Relaxed surfaces of Cu2ZnGeTe4 (I-42m)

Miller indices refer to the conventional cell with roughly a = 6.1 Å, c = 12.1 Å. A slab's termination, or an adsorbate's site, needn't be the most stable one. Unless it was free, the lattice is the bulk crystal's, which may come from another functional.

A (112) slab (6 Cu, 3 Ge, 12 Te and 3 Zn atoms), relaxed in RPBE with the first 8 atoms held:
24
Lattice="7.5166 0 0 0 8.7445 0 0 0 22.3178" pbc="T T F"
Zn 2.43 0 10.686
Cu 6.188 2.186 10.686
Ge 2.43 4.372 10.686
Cu 6.188 6.558 10.686
Te 7.345 0 11.533
Te 7.363 4.372 11.507
Te 3.751 2.202 11.631
Te 3.751 6.542 11.631
Ge 4.944 0 6.625
Cu 1.208 2.133 7.643
Cu 1.208 6.611 7.643
Zn 5.019 4.372 7.704
Te 2.525 0 7.949
Te 2.378 4.372 7.899
Te 6.222 2.064 8.023
Te 6.222 6.68 8.023
Ge 7.397 0 14.247
Cu 3.626 2.199 14.282
Zn 7.377 4.372 14.294
Cu 3.626 6.545 14.282
Te 4.838 0 15.073
Te 4.809 4.372 15.089
Te 1.159 2.135 15.253
Te 1.159 6.61 15.253

A (112) slab with O added as an adsorbate (6 Cu, 3 Ge, 1 O, 12 Te and 3 Zn atoms), relaxed in RPBE with the first 16 atoms held:
25
Lattice="7.5166 0 0 0 8.7445 0 0 0 22.3178" pbc="T T F"
Te 1.159 2.135 5.815
Te 1.159 6.61 5.815
Te 4.838 0 5.995
Te 4.809 4.372 5.979
Ge 7.397 0 6.82
Cu 3.626 2.199 6.786
Zn 7.377 4.372 6.774
Cu 3.626 6.545 6.786
Te 3.751 2.202 9.436
Te 3.751 6.542 9.436
Te 7.345 0 9.535
Te 7.363 4.372 9.561
Zn 2.43 0 10.381
Cu 6.188 2.186 10.381
Ge 2.43 4.372 10.381
Cu 6.188 6.558 10.381
Te 6.263 2.11 13.02
Te 6.262 6.635 13.022
Te 2.458 -0.001 13.118
Te 2.399 4.372 13.176
Zn 5.023 4.373 13.432
Cu 1.223 2.156 13.481
Cu 1.221 6.588 13.48
Ge 4.944 0.002 14.277
O 4.964 0.005 15.945

A (112) slab with O added as an adsorbate (6 Cu, 3 Ge, 1 O, 12 Te and 3 Zn atoms), relaxed in RPBE with the first 16 atoms held:
25
Lattice="7.5166 0 0 0 8.7445 0 0 0 22.3178" pbc="T T F"
Te 1.159 2.135 5.815
Te 1.159 6.61 5.815
Te 4.838 0 5.995
Te 4.809 4.372 5.979
Ge 7.397 0 6.82
Cu 3.626 2.199 6.786
Zn 7.377 4.372 6.774
Cu 3.626 6.545 6.786
Te 3.751 2.202 9.436
Te 3.751 6.542 9.436
Te 7.345 0 9.535
Te 7.363 4.372 9.561
Zn 2.43 0 10.381
Cu 6.188 2.186 10.381
Ge 2.43 4.372 10.381
Cu 6.188 6.558 10.381
Te 6.278 1.812 13.029
Te 6.451 6.337 12.989
Te 2.499 4.248 13.138
Te 2.591 8.695 13.105
Zn 5.143 4.091 13.226
Cu 1.243 2.058 13.378
Cu 1.406 6.513 13.401
O 5.619 7.304 14.583
Ge 4.813 0.17 14.849

A (112) slab with O added as an adsorbate (6 Cu, 3 Ge, 1 O, 12 Te and 3 Zn atoms), relaxed in RPBE with the first 16 atoms held:
25
Lattice="7.5166 0 0 0 8.7445 0 0 0 22.3178" pbc="T T F"
Ge 4.944 0 5.375
Cu 1.208 2.133 6.393
Cu 1.208 6.611 6.393
Zn 5.019 4.372 6.454
Te 2.378 4.372 6.649
Te 2.525 0 6.699
Te 6.222 2.064 6.773
Te 6.222 6.68 6.773
Zn 2.43 0 9.436
Cu 6.188 2.186 9.436
Ge 2.43 4.372 9.436
Cu 6.188 6.558 9.436
Te 7.345 0 10.283
Te 7.363 4.372 10.257
Te 3.751 2.202 10.381
Te 3.751 6.542 10.381
O 0.592 7.101 12.844
Ge 7.341 0.001 12.937
Cu 3.751 2.018 13.045
Cu 3.929 6.195 13.02
Zn 0.059 3.957 13.079
Te 4.872 8.543 13.871
Te 5.049 4.071 13.999
Te 1.313 1.808 14.121
Te 1.575 5.95 14.164

A (112) slab with CO added as an adsorbate (1 C, 6 Cu, 3 Ge, 1 O, 12 Te and 3 Zn atoms), relaxed in RPBE with the first 16 atoms held:
26
Lattice="7.5166 0 0 0 8.7445 0 0 0 22.3178" pbc="T T F"
Te 1.159 2.135 5.815
Te 1.159 6.61 5.815
Te 4.838 0 5.995
Te 4.809 4.372 5.979
Ge 7.397 0 6.82
Cu 3.626 2.199 6.786
Zn 7.377 4.372 6.774
Cu 3.626 6.545 6.786
Te 3.751 2.202 9.436
Te 3.751 6.542 9.436
Te 7.345 0 9.535
Te 7.363 4.372 9.561
Zn 2.43 0 10.381
Cu 6.188 2.186 10.381
Ge 2.43 4.372 10.381
Cu 6.188 6.558 10.381
Te 6.249 2.061 13.044
Te 6.315 6.669 13.035
Te 2.388 4.373 13.131
Te 2.507 8.643 13.103
Zn 5.041 4.382 13.32
Cu 1.265 2.093 13.376
Cu 1.218 6.573 14.121
Ge 4.946 8.715 14.394
C 1.218 6.495 15.973
O 1.184 6.47 17.124

A (112) slab with CO added as an adsorbate (1 C, 6 Cu, 3 Ge, 1 O, 12 Te and 3 Zn atoms), relaxed in RPBE with the first 16 atoms held:
26
Lattice="7.5166 0 0 0 8.7445 0 0 0 22.3178" pbc="T T F"
Te 1.159 2.135 5.815
Te 1.159 6.61 5.815
Te 4.838 0 5.995
Te 4.809 4.372 5.979
Ge 7.397 0 6.82
Cu 3.626 2.199 6.786
Zn 7.377 4.372 6.774
Cu 3.626 6.545 6.786
Te 3.751 2.202 9.436
Te 3.751 6.542 9.436
Te 7.345 0 9.535
Te 7.363 4.372 9.561
Zn 2.43 0 10.381
Cu 6.188 2.186 10.381
Ge 2.43 4.372 10.381
Cu 6.188 6.558 10.381
Te 6.176 2.085 13.038
Te 6.176 6.66 13.037
Te 2.495 0 13.123
Te 2.35 4.372 13.159
Cu 1.164 2.133 13.415
Cu 1.165 6.611 13.415
Zn 4.966 4.373 13.664
Ge 4.934 0 14.429
C 5.296 4.365 15.887
O 5.833 4.352 16.895

A (112) slab (6 Cu, 3 Ge, 12 Te and 3 Zn atoms), relaxed in RPBE with the first 16 atoms held:
24
Lattice="7.5166 0 0 0 8.7445 0 0 0 22.3178" pbc="T T F"
Te 1.159 2.135 5.815
Te 1.159 6.61 5.815
Te 4.838 0 5.995
Te 4.809 4.372 5.979
Ge 7.397 0 6.82
Cu 3.626 2.199 6.786
Zn 7.377 4.372 6.774
Cu 3.626 6.545 6.786
Te 3.751 2.202 9.436
Te 3.751 6.542 9.436
Te 7.345 0 9.535
Te 7.363 4.372 9.561
Zn 2.43 0 10.381
Cu 6.188 2.186 10.381
Ge 2.43 4.372 10.381
Cu 6.188 6.558 10.381
Te 6.221 2.075 13.042
Te 6.219 6.693 13.041
Te 2.526 0.012 13.12
Te 2.376 4.386 13.17
Cu 1.206 2.143 13.427
Zn 5.016 4.383 13.352
Cu 1.203 6.625 13.431
Ge 4.945 0.013 14.436

A (001) slab with O added as an adsorbate (4 Cu, 2 Ge, 1 O, 8 Te and 2 Zn atoms), relaxed in RPBE with the first 11 atoms held:
17
Lattice="6.1833 0 0 0 6.1833 0 0 0 26.4883" pbc="T T F"
Cu 0 3.092 7.027
Te 1.665 1.331 7.296
Te 4.518 4.852 7.296
Zn 3.092 3.092 8.877
Ge 0 0 8.963
Te 4.657 1.563 10.568
Te 1.526 4.621 10.568
Cu 3.092 0 11.949
Cu 0 3.092 12.04
Te 1.565 1.529 13.42
Te 4.618 4.654 13.42
Ge 3.115 3.031 14.983
Zn 6.074 0.177 15.155
O 1.639 3.556 15.9
Te 4.772 1.963 16.754
Cu 2.992 0.327 17.146
Te 1.074 5.009 17.181

A (001) slab with CO added as an adsorbate (1 C, 4 Cu, 2 Ge, 1 O, 8 Te and 2 Zn atoms), relaxed in RPBE with the first 11 atoms held:
18
Lattice="6.1833 0 0 0 6.1833 0 0 0 26.4883" pbc="T T F"
Cu 0 3.092 7.027
Te 1.665 1.331 7.296
Te 4.518 4.852 7.296
Zn 3.092 3.092 8.877
Ge 0 0 8.963
Te 4.657 1.563 10.568
Te 1.526 4.621 10.568
Cu 3.092 0 11.949
Cu 0 3.092 12.04
Te 1.565 1.529 13.42
Te 4.618 4.654 13.42
Ge 3.089 3.083 15.013
Zn 0.019 0.004 15.097
Te 4.701 1.702 16.668
Te 1.523 4.527 16.659
Cu 3.473 5.886 17.667
C 4.085 5.286 19.314
O 4.408 4.953 20.366

A (001) slab (4 Cu, 2 Ge, 8 Te and 2 Zn atoms), relaxed in RPBE with the first 11 atoms held:
16
Lattice="6.1833 0 0 0 6.1833 0 0 0 26.4883" pbc="T T F"
Cu 0 3.092 7.027
Te 1.665 1.331 7.296
Te 4.518 4.852 7.296
Zn 3.092 3.092 8.877
Ge 0 0 8.963
Te 4.657 1.563 10.568
Te 1.526 4.621 10.568
Cu 3.092 0 11.949
Cu 0 3.092 12.04
Te 1.565 1.529 13.42
Te 4.618 4.654 13.42
Ge 3.102 3.083 15.024
Zn 0.011 6.166 15.116
Te 4.762 1.743 16.694
Te 1.436 4.408 16.699
Cu 3.1 6.165 16.97
